Relaxed structures from a DFT study of Ta on Hf's site in HfZrO4 (P-1)

They can include metastable forms and reference structures, such as a clean host or a free molecule. Learned potentials proposed many of the starting structures, and made any amorphous part.

A periodic cell (Hf23O96TaZr24, charge -3), relaxed in r2SCAN:
144
Lattice="4.2063 -10.4216 -5.2528 -4.2767 -10.3946 5.2606 -6.9153 -0.0147 -10.4522" pbc="T T T"
Zr -3.52 -10.611 -14.202
O -2.585 -9.123 -12.953
O -4.308 -11.303 -12.265
O -4.276 -6.121 -12.266
Zr -0.905 -10.166 -12.013
Hf -3.144 -12.796 -11.556
Hf -3.096 -7.616 -11.563
O -4.859 -13.877 -11.261
O -4.838 -8.688 -11.249
O -6.69 -16.898 -10.574
O -6.714 -11.688 -10.565
O -1.569 -11.7 -10.571
O -6.689 -6.506 -10.566
O -6.672 -1.353 -10.575
O -2.028 -9.134 -10.347
O -3.889 -6.95 -9.653
O -3.975 -17.385 -9.633
O -3.902 -12.153 -9.647
Ta -5.769 -18.515 -9.376
Hf -5.634 -13.229 -9.367
Hf -5.605 -8.026 -9.363
Hf -0.462 -8.029 -9.374
Hf -5.585 -2.824 -9.366
Zr -7.769 -15.934 -8.894
Zr -2.766 -15.885 -8.936
Zr -7.85 -10.626 -8.91
Zr -2.702 -10.64 -8.947
Zr -7.823 -5.437 -8.924
Zr -2.69 -5.441 -8.938
O -4.469 -14.738 -8.662
O 0.686 -9.563 -8.683
O -4.443 -9.538 -8.651
O -4.426 -4.349 -8.649
O -1.128 -11.775 -7.965
O -6.251 -11.746 -7.953
O -1.108 -6.57 -7.951
O -6.101 -17 -7.855
O -6.24 -6.566 -7.943
O -6.18 -1.379 -7.936
O -1.624 -14.257 -7.736
O -6.776 -14.221 -7.726
O -1.623 -9.058 -7.735
O -6.76 -9.049 -7.699
O -6.733 -3.856 -7.714
O -3.405 -16.459 -6.997
O -8.562 -11.283 -6.992
O -3.425 -11.275 -7.018
O 1.695 -11.294 -7.047
O -8.549 -6.083 -7.008
O -3.423 -6.095 -7.017
Zr -5.215 -15.404 -6.753
Zr -0.033 -10.193 -6.759
Zr -5.17 -10.188 -6.731
Zr -5.158 -4.991 -6.732
Hf -2.274 -17.996 -6.312
Hf -7.394 -12.791 -6.294
Hf -2.273 -12.807 -6.312
Hf -7.417 -7.598 -6.258
Hf -2.247 -7.6 -6.311
O 1.112 -8.637 -6.101
O -3.959 -19.076 -5.98
O -9.092 -13.896 -5.997
O -3.98 -13.862 -6.022
O -3.97 -8.673 -6.022
O -9.159 -8.643 -5.978
O -3.947 -3.476 -6.029
O -0.708 -6.475 -5.351
O -5.826 -16.896 -5.277
O -0.701 -16.894 -5.346
O -5.821 -11.688 -5.329
O -0.689 -11.691 -5.342
O -5.827 -6.497 -5.324
O -6.312 -14.337 -5.085
O -1.167 -14.329 -5.122
O -6.299 -9.131 -5.096
O -1.17 -9.135 -5.116
O -6.271 -3.938 -5.098
O -1.131 -3.924 -5.109
O 2.067 -6.904 -4.515
O -3.016 -17.351 -4.397
O -8.147 -12.155 -4.393
O 2.132 -12.162 -4.448
O -3.013 -12.143 -4.413
O -3.005 -6.95 -4.41
O -2.979 -1.755 -4.41
Hf 0.425 -13.217 -4.151
Hf 0.435 -8.02 -4.17
Hf -4.742 -13.218 -4.132
Hf -4.724 -8.026 -4.123
Hf -4.71 -2.82 -4.133
Zr -1.834 -15.818 -3.71
Zr -6.968 -10.615 -3.655
Zr -1.808 -10.633 -3.699
Zr -1.791 -5.433 -3.701
O -3.576 -14.723 -3.424
O 1.568 -14.742 -3.438
O -8.64 -9.516 -3.36
O -3.547 -9.538 -3.421
O 1.582 -9.515 -3.443
O -3.528 -4.334 -3.428
O -0.26 -16.963 -2.738
O -5.336 -11.774 -2.692
O -0.221 -11.767 -2.731
O -5.326 -6.557 -2.716
O -0.21 -6.577 -2.729
O -0.776 -19.457 -2.528
O -5.882 -14.259 -2.465
O -0.752 -14.251 -2.505
O -0.732 -9.063 -2.489
O -5.832 -9.038 -2.466
O -0.706 -3.86 -2.496
O -2.577 -16.45 -1.816
O -2.526 -11.282 -1.78
O -2.52 -6.084 -1.787
O -7.645 -11.275 -1.741
Zr -4.287 -15.375 -1.493
Zr 0.836 -15.382 -1.501
Zr -4.272 -10.191 -1.497
Zr 0.895 -10.176 -1.541
Zr -4.259 -4.976 -1.513
Zr 0.905 -4.989 -1.546
Hf -1.4 -17.973 -1.093
Hf -1.355 -12.799 -1.071
Hf -1.346 -7.597 -1.081
Hf -1.331 -2.382 -1.08
Hf -6.496 -12.788 -1.047
O -3.086 -13.859 -0.785
O -3.064 -8.673 -0.782
O -3.056 -3.468 -0.8
O -4.924 -11.683 -0.075
O -0.506 -19.469 0.031
O -0.273 -14.323 0.113
O -5.384 -9.123 0.136
O -0.256 -9.121 0.123
O -0.237 -3.943 0.112
O -2.117 -12.135 0.831
O -2.104 -6.934 0.816
Hf -3.818 -13.24 1.129
Hf -3.826 -8.019 1.117
Zr -6.049 -10.625 1.556
O -2.664 -14.755 1.815
O -2.645 -9.5 1.844
O -4.473 -11.763 2.532
Zr -3.406 -10.168 3.79

A periodic cell (Hf23O96TaZr24, atomic moments summing to 0.8 μB), relaxed in r2SCAN:
144
Lattice="4.2063 -10.4216 -5.2528 -4.2767 -10.3946 5.2606 -6.9153 -0.0147 -10.4522" pbc="T T T"
Zr -3.604 -10.658 -14.182
O -2.495 -9.07 -12.987
O -4.321 -11.299 -12.262
O -4.288 -6.112 -12.274
Zr -0.924 -10.207 -11.986
Hf -3.158 -12.818 -11.553
Hf -3.133 -7.618 -11.555
O -4.877 -13.889 -11.265
O -4.854 -8.688 -11.266
O -6.714 -16.919 -10.571
O -6.72 -11.702 -10.564
O -1.59 -11.706 -10.584
O -6.697 -6.499 -10.571
O -6.689 -1.294 -10.569
O -2.053 -9.149 -10.359
O -3.911 -12.16 -9.654
O -3.891 -6.959 -9.659
O -3.971 -17.348 -9.65
Ta -5.663 -18.458 -9.375
Hf -5.63 -13.238 -9.363
Hf -5.612 -8.031 -9.366
Hf -0.479 -8.036 -9.385
Hf -5.596 -2.83 -9.368
Zr -7.839 -15.879 -8.929
Zr -2.741 -15.855 -8.938
Zr -7.845 -10.639 -8.921
Zr -2.718 -10.646 -8.942
Zr -7.828 -5.438 -8.931
Zr -2.696 -5.441 -8.945
O 0.686 -9.555 -8.683
O -4.451 -9.546 -8.657
O -4.428 -4.342 -8.662
O -4.459 -14.735 -8.649
O -1.133 -11.779 -7.969
O -1.114 -6.575 -7.97
O -6.225 -1.366 -7.954
O -6.21 -16.992 -7.947
O -6.265 -11.775 -7.946
O -6.245 -6.57 -7.95
O -6.768 -14.268 -7.711
O -1.632 -14.267 -7.734
O -6.76 -9.054 -7.707
O -1.619 -9.064 -7.736
O -6.733 -3.857 -7.718
O -3.441 -16.489 -7.013
O -8.562 -11.276 -6.992
O -3.438 -11.291 -7.021
O 1.701 -11.3 -7.044
O -8.552 -6.091 -7.012
O -3.421 -6.089 -7.024
Zr -0.033 -10.2 -6.761
Zr -5.18 -15.397 -6.735
Zr -5.171 -10.191 -6.736
Zr -5.151 -4.989 -6.74
Hf -2.283 -18.012 -6.315
Hf -7.397 -12.802 -6.297
Hf -2.267 -12.807 -6.317
Hf -7.387 -7.592 -6.292
Hf -2.253 -7.604 -6.319
O 1.16 -8.683 -6.057
O -4.003 -19.084 -6.022
O -9.117 -13.876 -6.01
O -3.986 -13.876 -6.024
O -3.977 -8.675 -6.029
O -9.143 -8.643 -5.978
O -3.954 -3.47 -6.035
O -0.683 -6.494 -5.352
O -5.849 -16.896 -5.323
O -0.713 -16.902 -5.347
O -5.832 -11.687 -5.324
O -0.695 -11.697 -5.348
O -5.83 -6.494 -5.33
O -6.311 -14.334 -5.094
O -1.175 -14.342 -5.118
O -6.306 -9.13 -5.096
O -1.16 -9.139 -5.119
O -6.272 -3.931 -5.102
O -1.138 -3.934 -5.12
O 2.126 -6.954 -4.455
O -3.035 -17.36 -4.413
O -3.017 -12.153 -4.414
O 2.117 -12.161 -4.437
O -8.157 -12.142 -4.396
O -3.005 -6.951 -4.419
O -2.985 -1.745 -4.423
Hf 0.414 -8.029 -4.157
Hf -4.738 -13.225 -4.126
Hf 0.395 -13.232 -4.149
Hf -4.724 -8.025 -4.127
Hf -4.706 -2.821 -4.132
Zr -1.842 -15.839 -3.709
Zr -6.96 -10.629 -3.688
Zr -1.822 -10.636 -3.707
Zr -1.805 -5.434 -3.711
O -3.574 -14.74 -3.423
O 1.564 -14.745 -3.445
O -8.702 -9.504 -3.402
O -3.554 -9.538 -3.423
O 1.585 -9.54 -3.445
O -3.534 -4.333 -3.428
O -0.258 -16.972 -2.735
O -5.375 -11.762 -2.712
O -0.235 -11.77 -2.733
O -5.346 -6.565 -2.713
O -0.217 -6.568 -2.738
O -0.764 -19.468 -2.499
O -5.877 -14.253 -2.474
O -0.743 -14.259 -2.499
O -5.858 -9.054 -2.477
O -0.722 -9.057 -2.498
O -0.697 -3.857 -2.503
O -2.563 -16.486 -1.79
O -7.679 -11.272 -1.77
O -2.541 -11.285 -1.785
O -2.523 -6.08 -1.79
Zr -4.291 -15.389 -1.501
Zr 0.843 -15.393 -1.524
Zr -4.272 -10.186 -1.501
Zr 0.861 -10.189 -1.523
Zr -4.257 -4.983 -1.507
Zr 0.89 -4.989 -1.534
Hf -1.392 -18.001 -1.083
Hf -6.508 -12.793 -1.059
Hf -1.372 -12.8 -1.08
Hf -1.355 -7.594 -1.085
Hf -1.34 -2.396 -1.087
O -3.094 -13.87 -0.792
O -3.075 -8.669 -0.792
O -3.06 -3.464 -0.798
O -4.936 -11.686 -0.091
O -0.315 -19.531 0.11
O -0.279 -14.344 0.119
O -5.397 -9.126 0.138
O -0.263 -9.129 0.119
O -0.245 -3.926 0.112
O -2.122 -12.146 0.825
O -2.105 -6.942 0.815
Hf -3.838 -13.227 1.11
Hf -3.829 -8.013 1.107
Zr -6.064 -10.625 1.547
O -2.664 -14.743 1.81
O -2.655 -9.519 1.826
O -4.476 -11.759 2.525
Zr -3.391 -10.184 3.733

A periodic cell (Hf11O48TaZr12, charge +1), relaxed in HSE06:
72
Lattice="-6.0065 5.1987 -5.2178 -6.0416 -5.2094 -5.2139 -3.3502 0.0228 10.493" pbc="T T T"
O -8.552 -0.87 -7.046
Zr -10.268 0.208 -6.71
Hf -7.369 -2.381 -6.308
Hf -7.346 2.799 -6.304
O -9.074 1.715 -6.017
O -10.921 -1.272 -5.315
O -6.246 1.249 -5.105
O -11.39 1.261 -5.087
O -6.211 -3.899 -5.044
O -8.106 -1.719 -4.425
O -8.094 3.467 -4.41
Hf -9.829 -2.817 -4.104
Hf -9.815 2.383 -4.117
Zr -12.053 -0.223 -3.666
Zr -6.917 -0.225 -3.701
O -8.632 0.871 -3.397
O -5.295 -1.417 -2.791
O -10.474 -1.343 -2.694
O -5.326 3.861 -2.718
O -5.79 -3.832 -2.517
O -5.799 1.328 -2.48
O -10.943 1.35 -2.456
O -12.783 -0.862 -1.757
O -7.617 -0.873 -1.799
O -2.518 -0.886 -1.81
O -7.633 4.328 -1.788
Zr -14.499 0.212 -1.464
Zr -9.355 0.222 -1.493
Zr -4.219 0.227 -1.502
Hf -6.476 -2.392 -1.057
Hf -6.453 2.81 -1.063
O -8.188 -3.481 -0.761
O -8.182 1.732 -0.769
O -3.028 1.718 -0.786
O -10.024 -1.257 -0.072
O -4.904 -1.269 -0.12
O -5.352 1.277 0.142
O -10.505 1.28 0.156
O -7.213 -1.721 0.829
O -7.205 3.489 0.827
O -12.357 -1.694 0.851
Hf -8.934 -2.811 1.132
Hf -8.921 2.393 1.128
Zr -6.024 -0.212 1.544
Zr -0.908 -0.231 1.535
Zr -11.14 -0.211 1.552
O -2.599 0.891 1.836
O -12.908 0.965 1.826
O -7.749 -4.302 1.878
O -7.739 0.886 1.852
O -9.592 -1.334 2.541
O -4.452 -1.341 2.516
O -9.566 3.871 2.538
O -10.074 -3.86 2.799
O -10.055 1.353 2.77
O -4.913 1.352 2.764
O -6.757 -0.873 3.456
Zr -8.461 0.235 3.748
Zr -3.348 0.228 3.734
Hf -5.579 -2.383 4.162
Hf -5.556 2.83 4.175
O -7.336 -3.434 4.527
O -7.282 1.747 4.469
O -9.1 -1.298 5.172
O -4.064 -1.263 5.151
O -9.138 3.959 5.158
O -4.465 1.286 5.388
O -6.417 -1.748 6.1
Ta -8.04 -2.823 6.363
Hf -8.03 2.407 6.359
Zr -5.141 -0.199 6.796
O -6.844 0.898 7.082

A periodic cell (Hf11O48TaZr12, net moment 1 μB), relaxed in HSE06:
72
Lattice="-6.0065 5.1987 -5.2178 -6.0416 -5.2094 -5.2139 -3.3502 0.0228 10.493" pbc="T T T"
O -8.55 -0.878 -7.029
Zr -10.257 0.218 -6.722
Hf -7.359 -2.395 -6.306
Hf -7.341 2.805 -6.301
O -9.066 1.725 -5.998
O -10.929 -1.274 -5.318
O -6.279 -3.928 -5.107
O -11.382 1.265 -5.076
O -6.245 1.25 -5.095
O -8.118 -1.723 -4.424
O -8.085 3.47 -4.4
Hf -9.831 -2.819 -4.114
Hf -9.803 2.38 -4.099
Zr -6.894 -0.257 -3.692
Zr -12.053 -0.22 -3.663
O -8.622 0.864 -3.391
O -5.278 -1.362 -2.726
O -10.477 -1.345 -2.7
O -5.325 3.857 -2.72
O -5.809 -3.85 -2.498
O -5.809 1.336 -2.476
O -10.941 1.349 -2.449
O -12.781 -0.856 -1.753
O -7.636 -0.894 -1.799
O -2.504 -0.874 -1.798
O -7.633 4.328 -1.788
Zr -14.514 0.223 -1.468
Zr -9.358 0.222 -1.495
Zr -4.233 0.215 -1.51
Hf -6.459 -2.393 -1.067
Hf -6.452 2.814 -1.071
O -8.184 -3.481 -0.762
O -8.177 1.727 -0.766
O -3.045 1.728 -0.793
O -10.031 -1.261 -0.082
O -4.897 -1.272 -0.094
O -5.361 1.271 0.141
O -10.5 1.279 0.16
O -7.216 -1.721 0.823
O -7.203 3.485 0.829
O -12.351 -1.712 0.85
Hf -8.943 -2.807 1.129
Hf -8.924 2.392 1.131
Zr -6.023 -0.221 1.55
Zr -0.889 -0.216 1.528
Zr -11.167 -0.205 1.569
O -7.738 0.886 1.847
O -2.604 0.887 1.828
O -7.75 -4.304 1.864
O -12.89 0.924 1.865
O -9.591 -1.33 2.534
O -4.449 -1.342 2.525
O -9.556 3.869 2.538
O -10.074 -3.847 2.773
O -10.05 1.359 2.779
O -4.917 1.353 2.759
O -6.762 -0.872 3.449
Zr -8.475 0.231 3.75
Zr -3.343 0.23 3.727
Hf -5.583 -2.374 4.183
Hf -5.561 2.829 4.168
O -7.346 -3.432 4.502
O -7.286 1.746 4.465
O -4.025 -1.261 5.142
O -9.122 -1.271 5.155
O -9.127 3.951 5.158
O -4.466 1.283 5.372
O -6.365 -1.697 6.075
Ta -8.056 -2.817 6.346
Hf -8.034 2.402 6.368
Zr -5.147 -0.214 6.787
O -6.846 0.907 7.085

A periodic cell (Hf11O48TaZr12, charge -1, net moment 2 μB), relaxed in HSE06:
72
Lattice="-6.0065 5.1987 -5.2178 -6.0416 -5.2094 -5.2139 -3.3502 0.0228 10.493" pbc="T T T"
O -8.541 -0.874 -7.02
Zr -10.242 0.25 -6.75
Hf -7.357 -2.397 -6.308
Hf -7.333 2.818 -6.295
O -9.047 1.733 -5.986
O -10.934 -1.259 -5.324
O -6.359 -3.93 -5.153
O -11.368 1.281 -5.07
O -6.241 1.259 -5.092
O -8.135 -1.718 -4.434
O -8.069 3.474 -4.394
Hf -9.83 -2.814 -4.127
Hf -9.784 2.382 -4.091
Zr -6.877 -0.279 -3.684
Zr -12.045 -0.217 -3.667
O -8.612 0.865 -3.382
O -10.477 -1.346 -2.706
O -5.292 -1.316 -2.663
O -5.315 3.86 -2.721
O -5.874 -3.875 -2.475
O -5.813 1.352 -2.477
O -10.937 1.345 -2.445
O -12.782 -0.871 -1.765
O -7.655 -0.909 -1.796
O -2.496 -0.86 -1.786
O -7.639 4.322 -1.795
Zr -14.508 0.24 -1.461
Zr -9.355 0.223 -1.495
Zr -4.245 0.209 -1.509
Hf -6.449 -2.389 -1.062
Hf -6.445 2.829 -1.078
O -8.182 -3.484 -0.761
O -8.168 1.724 -0.764
O -3.066 1.75 -0.814
O -10.03 -1.266 -0.09
O -4.889 -1.267 -0.068
O -5.368 1.271 0.14
O -10.486 1.276 0.162
O -7.22 -1.717 0.824
O -7.203 3.492 0.826
O -12.335 -1.745 0.851
Hf -8.951 -2.809 1.124
Hf -8.92 2.391 1.131
Zr -0.857 -0.186 1.52
Zr -11.186 -0.197 1.578
Zr -6.019 -0.223 1.558
O -7.734 0.887 1.847
O -2.617 0.887 1.819
O -7.745 -4.3 1.859
O -12.872 0.864 1.863
O -9.58 -1.336 2.535
O -4.448 -1.347 2.535
O -9.555 3.868 2.537
O -10.074 -3.845 2.752
O -4.922 1.349 2.756
O -10.043 1.363 2.784
O -6.763 -0.876 3.452
Zr -3.34 0.229 3.72
Zr -8.482 0.23 3.754
Hf -5.594 -2.384 4.201
Hf -5.563 2.825 4.164
O -7.323 -3.47 4.493
O -7.285 1.742 4.461
O -4.014 -1.266 5.14
O -9.134 -1.241 5.149
O -9.108 3.948 5.157
O -4.467 1.273 5.363
O -6.346 -1.719 6.085
Ta -8.109 -2.813 6.349
Hf -8.03 2.403 6.369
Zr -5.152 -0.226 6.783
O -6.86 0.887 7.074

A periodic cell (Hf11O48TaZr12, charge -2, net moment 1 μB), relaxed in HSE06:
72
Lattice="-6.0065 5.1987 -5.2178 -6.0416 -5.2094 -5.2139 -3.3502 0.0228 10.493" pbc="T T T"
O -8.543 -0.865 -7.034
Zr -10.238 0.253 -6.744
Hf -7.376 -2.391 -6.299
Hf -7.329 2.817 -6.289
O -9.049 1.745 -5.991
O -10.948 -1.256 -5.333
O -6.376 -3.934 -5.16
O -11.368 1.277 -5.067
O -6.229 1.268 -5.12
O -8.176 -1.722 -4.466
O -8.055 3.462 -4.382
Hf -9.818 -2.814 -4.15
Ta -4.802 -2.816 -4.132
Hf -9.777 2.372 -4.086
Zr -12.046 -0.215 -3.673
Zr -6.822 -0.328 -3.64
O -8.648 0.845 -3.382
O -10.485 -1.353 -2.709
O -5.312 3.865 -2.729
O -5.147 -1.362 -2.579
O -5.871 -3.914 -2.465
O -5.823 1.388 -2.492
O -10.961 1.349 -2.442
O -12.783 -0.868 -1.764
O -2.46 -0.84 -1.775
O -7.643 4.321 -1.792
O -7.624 -0.881 -1.749
Zr -14.51 0.243 -1.469
Zr -9.347 0.22 -1.513
Zr -4.271 0.208 -1.518
Hf -6.433 -2.388 -1.077
Hf -6.445 2.832 -1.081
O -8.187 -3.48 -0.77
O -8.169 1.732 -0.766
O -3.072 1.756 -0.827
O -10.032 -1.269 -0.099
O -4.886 -1.267 -0.035
O -5.387 1.27 0.139
O -10.489 1.28 0.158
O -12.336 -1.744 0.85
O -7.221 -1.72 0.832
O -7.207 3.496 0.831
Hf -8.949 -2.804 1.114
Hf -8.916 2.387 1.126
Zr -0.86 -0.184 1.519
Zr -11.197 -0.192 1.569
Zr -6.02 -0.227 1.557
O -7.737 0.889 1.844
O -2.623 0.876 1.817
O -7.748 -4.3 1.854
O -12.876 0.877 1.864
O -4.447 -1.351 2.548
O -9.587 -1.33 2.525
O -9.546 3.863 2.535
O -10.065 -3.836 2.749
O -4.922 1.344 2.761
O -10.053 1.367 2.771
O -6.765 -0.876 3.455
Zr -3.339 0.229 3.724
Zr -8.493 0.234 3.756
Hf -5.605 -2.382 4.21
Hf -5.563 2.825 4.164
O -7.337 -3.472 4.497
O -7.275 1.739 4.454
O -4.022 -1.264 5.149
O -9.119 -1.25 5.118
O -9.099 3.962 5.156
O -4.469 1.273 5.363
O -6.356 -1.714 6.082
Hf -8.039 2.397 6.358
Zr -5.158 -0.226 6.798
O -6.866 0.883 7.063

A periodic cell (Hf11O48TaZr12, charge -3), relaxed in HSE06:
72
Lattice="-6.0065 5.1987 -5.2178 -6.0416 -5.2094 -5.2139 -3.3502 0.0228 10.493" pbc="T T T"
O -8.546 -0.833 -7.052
Zr -10.235 0.265 -6.733
Hf -7.39 -2.362 -6.335
Hf -7.342 2.836 -6.29
O -9.046 1.751 -5.97
O -10.973 -1.236 -5.323
O -6.539 -3.86 -5.215
O -6.222 1.253 -5.123
O -11.36 1.3 -5.048
O -8.213 -1.66 -4.513
O -8.046 3.471 -4.392
Hf -9.817 -2.798 -4.167
Ta -4.9 -2.881 -4.147
Hf -9.746 2.388 -4.075
Zr -12.058 -0.195 -3.654
Zr -6.793 -0.37 -3.65
O -8.636 0.842 -3.375
O -10.489 -1.341 -2.708
O -5.264 3.859 -2.71
O -5.096 -1.384 -2.581
O -5.835 1.381 -2.507
O -5.883 -3.923 -2.412
O -10.955 1.359 -2.426
O -7.615 -0.89 -1.766
O -2.464 -0.814 -1.779
O -7.634 4.327 -1.796
O -12.788 -0.852 -1.749
Zr -9.341 0.233 -1.516
Zr -4.281 0.211 -1.531
Zr -14.533 0.26 -1.409
Hf -6.425 -2.382 -1.066
Hf -6.443 2.848 -1.093
O -3.119 1.804 -0.865
O -8.175 -3.482 -0.753
O -8.172 1.742 -0.766
O -10.026 -1.259 -0.105
O -4.885 -1.252 -0.029
O -5.399 1.279 0.131
O -10.491 1.294 0.156
O -12.341 -1.72 0.847
O -7.228 -1.699 0.831
O -7.22 3.515 0.831
Hf -8.953 -2.804 1.121
Hf -8.924 2.402 1.126
Zr -0.784 -0.128 1.501
Zr -11.207 -0.159 1.574
Zr -6.017 -0.215 1.556
O -7.734 0.908 1.842
O -2.612 0.933 1.825
O -7.735 -4.267 1.878
O -12.837 0.948 1.913
O -9.583 -1.313 2.52
O -4.443 -1.337 2.548
O -9.561 3.872 2.528
O -10.08 -3.826 2.722
O -10.041 1.379 2.776
O -4.929 1.359 2.752
O -6.761 -0.857 3.45
Zr -3.324 0.243 3.696
Zr -8.493 0.246 3.757
Hf -5.624 -2.368 4.225
Hf -5.559 2.841 4.162
O -7.385 -3.412 4.49
O -7.267 1.75 4.451
O -4.028 -1.252 5.144
O -9.094 -1.248 5.126
O -9.106 3.909 5.136
O -4.469 1.283 5.352
O -6.371 -1.731 6.085
Hf -8.044 2.408 6.355
Zr -5.17 -0.234 6.784
O -6.881 0.88 7.047

A periodic cell (Hf11O48TaZr12, charge +1), relaxed in DD-RSH-CAM:
72
Lattice="-6.0065 5.1987 -5.2178 -6.0416 -5.2094 -5.2139 -3.3502 0.0228 10.493" pbc="T T T"
O -8.571 -0.89 -7.072
Zr -10.264 0.209 -6.709
Hf -7.372 -2.376 -6.311
Hf -7.354 2.8 -6.308
O -9.059 1.69 -5.991
O -10.935 -1.274 -5.325
O -11.378 1.263 -5.076
O -6.233 1.254 -5.096
O -6.197 -3.897 -5.03
O -8.123 -1.692 -4.453
O -8.109 3.491 -4.434
Hf -9.822 -2.815 -4.102
Hf -9.81 2.382 -4.115
Zr -12.059 -0.222 -3.665
Zr -6.918 -0.229 -3.703
O -8.611 0.894 -3.373
O -5.312 -1.416 -2.802
O -10.49 -1.34 -2.703
O -5.343 3.861 -2.726
O -5.776 -3.841 -2.505
O -5.783 1.324 -2.469
O -10.927 1.348 -2.445
O -12.801 -0.887 -1.782
O -7.634 -0.897 -1.824
O -2.532 -0.906 -1.833
O -7.654 4.302 -1.812
Zr -14.494 0.212 -1.466
Zr -9.35 0.223 -1.495
Zr -4.21 0.228 -1.502
Hf -6.478 -2.393 -1.063
Hf -6.458 2.81 -1.065
O -3.012 1.696 -0.761
O -8.173 -3.505 -0.735
O -8.166 1.707 -0.743
O -10.038 -1.26 -0.083
O -4.916 -1.27 -0.13
O -10.492 1.281 0.165
O -5.337 1.281 0.152
O -12.37 -1.671 0.826
O -7.227 -1.697 0.802
O -7.221 3.512 0.803
Hf -8.928 -2.811 1.135
Hf -8.918 2.392 1.13
Zr -6.03 -0.214 1.544
Zr -0.915 -0.233 1.538
Zr -11.144 -0.211 1.551
O -12.893 0.988 1.847
O -7.73 -4.277 1.902
O -7.721 0.911 1.877
O -2.582 0.915 1.861
O -9.609 -1.331 2.528
O -4.468 -1.338 2.506
O -9.579 3.874 2.529
O -10.059 -3.863 2.811
O -10.039 1.35 2.78
O -4.897 1.35 2.773
O -6.774 -0.896 3.431
Zr -8.455 0.233 3.749
Zr -3.344 0.229 3.733
Hf -5.587 -2.384 4.162
Hf -5.563 2.829 4.172
O -7.268 1.723 4.493
O -7.325 -3.458 4.553
O -4.08 -1.263 5.143
O -9.152 3.957 5.148
O -9.115 -1.3 5.156
O -4.451 1.288 5.398
O -6.431 -1.727 6.076
Ta -8.038 -2.821 6.372
Hf -8.023 2.406 6.362
Zr -5.148 -0.2 6.798
O -6.823 0.925 7.108

A periodic cell (Hf11O48TaZr12, net moment 1 μB), relaxed in DD-RSH-CAM:
72
Lattice="-6.0065 5.1987 -5.2178 -6.0416 -5.2094 -5.2139 -3.3502 0.0228 10.493" pbc="T T T"
O -8.567 -0.903 -7.052
Zr -10.252 0.219 -6.723
Hf -7.362 -2.398 -6.304
Hf -7.346 2.806 -6.302
O -9.051 1.701 -5.974
O -10.941 -1.276 -5.328
O -6.261 -3.929 -5.097
O -11.368 1.267 -5.066
O -6.232 1.253 -5.085
O -8.131 -1.7 -4.447
O -8.1 3.493 -4.425
Hf -9.826 -2.818 -4.111
Hf -9.799 2.38 -4.098
Zr -6.901 -0.255 -3.692
Zr -12.06 -0.221 -3.665
O -8.606 0.888 -3.366
O -5.298 -1.352 -2.734
O -10.493 -1.342 -2.709
O -5.342 3.859 -2.729
O -5.796 -3.855 -2.488
O -5.793 1.334 -2.466
O -10.925 1.346 -2.439
O -12.799 -0.882 -1.779
O -7.653 -0.918 -1.823
O -2.52 -0.897 -1.823
O -7.65 4.303 -1.813
Zr -14.508 0.224 -1.47
Zr -9.352 0.223 -1.494
Zr -4.226 0.215 -1.51
Hf -6.462 -2.393 -1.07
Hf -6.457 2.814 -1.072
O -3.03 1.704 -0.767
O -8.17 -3.504 -0.738
O -8.163 1.703 -0.741
O -10.044 -1.263 -0.092
O -4.91 -1.273 -0.104
O -10.488 1.282 0.171
O -5.347 1.274 0.151
O -12.365 -1.689 0.826
O -7.231 -1.698 0.797
O -7.217 3.508 0.805
Hf -8.937 -2.807 1.13
Hf -8.919 2.392 1.133
Zr -6.03 -0.221 1.549
Zr -0.896 -0.216 1.527
Zr -11.174 -0.205 1.569
O -7.734 -4.281 1.886
O -12.876 0.942 1.888
O -7.721 0.91 1.872
O -2.587 0.911 1.853
O -9.608 -1.329 2.526
O -4.466 -1.339 2.516
O -9.574 3.873 2.528
O -10.057 -3.85 2.781
O -4.901 1.35 2.768
O -10.035 1.355 2.789
O -6.78 -0.896 3.424
Zr -3.337 0.231 3.727
Zr -8.469 0.23 3.751
Hf -5.59 -2.373 4.183
Hf -5.566 2.829 4.167
O -7.333 -3.457 4.522
O -7.271 1.722 4.49
O -9.137 -1.273 5.147
O -4.038 -1.263 5.132
O -9.138 3.949 5.148
O -4.453 1.285 5.381
O -6.377 -1.672 6.05
Ta -8.046 -2.816 6.35
Hf -8.029 2.402 6.369
Zr -5.154 -0.213 6.786
O -6.827 0.932 7.111
